Relaxed surfaces of CeNiGa (Pnma)

Miller indices refer to the conventional cell with roughly a = 7.2 Å, b = 4.5 Å, c = 6.9 Å. A slab's termination, or an adsorbate's site, needn't be the most stable one. Unless it was free, the lattice is the bulk crystal's, which may come from another functional.

A (101) slab (16 Ce, 16 Ga and 16 Ni atoms, net moment 10.1 μB), relaxed in RPBE:
48
Lattice="9.1339 0 0 0 10.0719 0 0 0 24.0243" pbc="T T F"
Ce 3.425 0.626 7.928
Ce 7.992 0.626 7.928
Ce 1.142 5.562 8.095
Ce 5.709 5.562 8.095
Ga 3.425 7.587 8.069
Ga 7.992 7.587 8.069
Ni 1.142 2.598 8.614
Ni 5.709 2.598 8.614
Ni 1.142 8.385 8.849
Ni 5.709 8.385 8.849
Ga 3.425 3.522 8.935
Ga 7.992 3.522 8.935
Ga 1.142 0.534 9.975
Ga 5.709 0.534 9.975
Ni 3.425 5.755 10.04
Ni 7.992 5.755 10.04
Ni 3.425 1.49 10.728
Ni 7.992 1.49 10.728
Ga 1.142 6.614 10.9
Ga 5.709 6.614 10.9
Ce 3.425 8.717 10.904
Ce 7.992 8.717 10.904
Ce 1.142 3.394 11.163
Ce 5.709 3.394 11.163
Ce 3.425 5.583 12.861
Ce 7.992 5.583 12.861
Ce 1.142 0.26 13.12
Ce 5.709 0.26 13.12
Ga 3.425 2.364 13.124
Ga 7.992 2.364 13.124
Ni 1.142 7.487 13.296
Ni 5.709 7.487 13.296
Ni 1.142 3.223 13.984
Ni 5.709 3.223 13.984
Ga 3.425 8.443 14.05
Ga 7.992 8.443 14.05
Ga 1.142 5.455 15.09
Ga 5.709 5.455 15.09
Ni 3.425 0.592 15.175
Ni 7.992 0.592 15.175
Ni 3.425 6.379 15.41
Ni 7.992 6.379 15.41
Ce 3.425 3.415 15.929
Ce 7.992 3.415 15.929
Ga 1.142 1.39 15.955
Ga 5.709 1.39 15.955
Ce 1.142 8.352 16.097
Ce 5.709 8.352 16.097

A (101) slab with N added as an adsorbate (16 Ce, 16 Ga, 1 N and 16 Ni atoms, net moment 5 μB), relaxed in RPBE with the first 26 atoms held:
49
Lattice="9.1339 0 0 0 10.0719 0 0 0 24.0243" pbc="T T F"
Ce 3.425 0.626 6.678
Ce 7.992 0.626 6.678
Ce 1.142 5.562 6.845
Ce 5.709 5.562 6.845
Ga 3.425 7.587 6.819
Ga 7.992 7.587 6.819
Ni 1.142 2.598 7.364
Ni 5.709 2.598 7.364
Ni 1.142 8.385 7.599
Ni 5.709 8.385 7.599
Ga 3.425 3.522 7.685
Ga 7.992 3.522 7.685
Ga 1.142 0.534 8.725
Ga 5.709 0.534 8.725
Ni 3.425 5.755 8.79
Ni 7.992 5.755 8.79
Ni 3.425 1.49 9.478
Ni 7.992 1.49 9.478
Ga 1.142 6.614 9.65
Ga 5.709 6.614 9.65
Ce 3.425 8.717 9.654
Ce 7.992 8.717 9.654
Ce 1.142 3.394 9.913
Ce 5.709 3.394 9.913
Ce 3.425 5.583 11.611
Ce 7.992 5.583 11.611
Ga 7.992 2.349 11.845
Ce 1.171 0.23 11.857
Ce 5.679 0.23 11.857
Ga 3.425 2.364 11.865
Ni 1.134 7.524 12.028
Ni 5.716 7.524 12.028
Ni 1.146 3.182 12.698
Ni 5.704 3.182 12.698
Ga 7.992 8.431 12.831
Ga 3.425 8.424 12.88
Ni 7.992 0.715 13.815
Ga 1.13 5.425 13.788
Ga 5.721 5.425 13.788
Ni 3.425 0.638 13.862
Ni 3.425 6.308 14.147
Ni 7.992 6.2 14.294
Ga 1.151 1.377 14.676
Ga 5.7 1.377 14.676
Ce 3.425 3.417 14.683
Ce 7.992 3.418 14.668
Ce 1.011 8.3 14.984
Ce 5.84 8.3 14.984
N 7.992 7.973 15.072

A (101) slab with N added as an adsorbate (16 Ce, 16 Ga, 1 N and 16 Ni atoms, net moment 4.9 μB), relaxed in RPBE with the first 26 atoms held:
49
Lattice="9.1339 0 0 0 10.0719 0 0 0 24.0243" pbc="T T F"
Ce 3.425 0.626 6.678
Ce 7.992 0.626 6.678
Ce 1.142 5.562 6.845
Ce 5.709 5.562 6.845
Ga 3.425 7.587 6.819
Ga 7.992 7.587 6.819
Ni 1.142 2.598 7.364
Ni 5.709 2.598 7.364
Ni 1.142 8.385 7.599
Ni 5.709 8.385 7.599
Ga 3.425 3.522 7.685
Ga 7.992 3.522 7.685
Ga 1.142 0.534 8.725
Ga 5.709 0.534 8.725
Ni 3.425 5.755 8.79
Ni 7.992 5.755 8.79
Ni 3.425 1.49 9.478
Ni 7.992 1.49 9.478
Ga 1.142 6.614 9.65
Ga 5.709 6.614 9.65
Ce 3.425 8.717 9.654
Ce 7.992 8.717 9.654
Ce 1.142 3.394 9.913
Ce 5.709 3.394 9.913
Ce 3.425 5.583 11.611
Ce 7.992 5.583 11.611
Ce 1.065 0.27 11.832
Ce 5.785 0.27 11.832
Ga 3.425 2.282 11.934
Ga 7.992 2.411 11.866
Ni 1.142 7.542 12.026
Ni 5.709 7.542 12.026
Ni 1.138 3.295 12.685
Ni 5.712 3.295 12.685
Ga 3.425 8.468 12.695
Ga 7.992 8.442 12.843
Ga 1.169 5.518 13.841
Ga 5.682 5.518 13.841
Ni 7.992 0.654 13.862
Ni 3.425 0.455 14.054
Ni 7.992 6.349 14.155
Ni 3.425 6.461 14.205
Ga 1.154 1.442 14.624
Ga 5.696 1.442 14.624
Ce 3.425 3.473 14.66
Ce 7.992 3.459 14.651
N 3.425 8.496 14.83
Ce 1.211 8.418 14.941
Ce 5.639 8.418 14.941
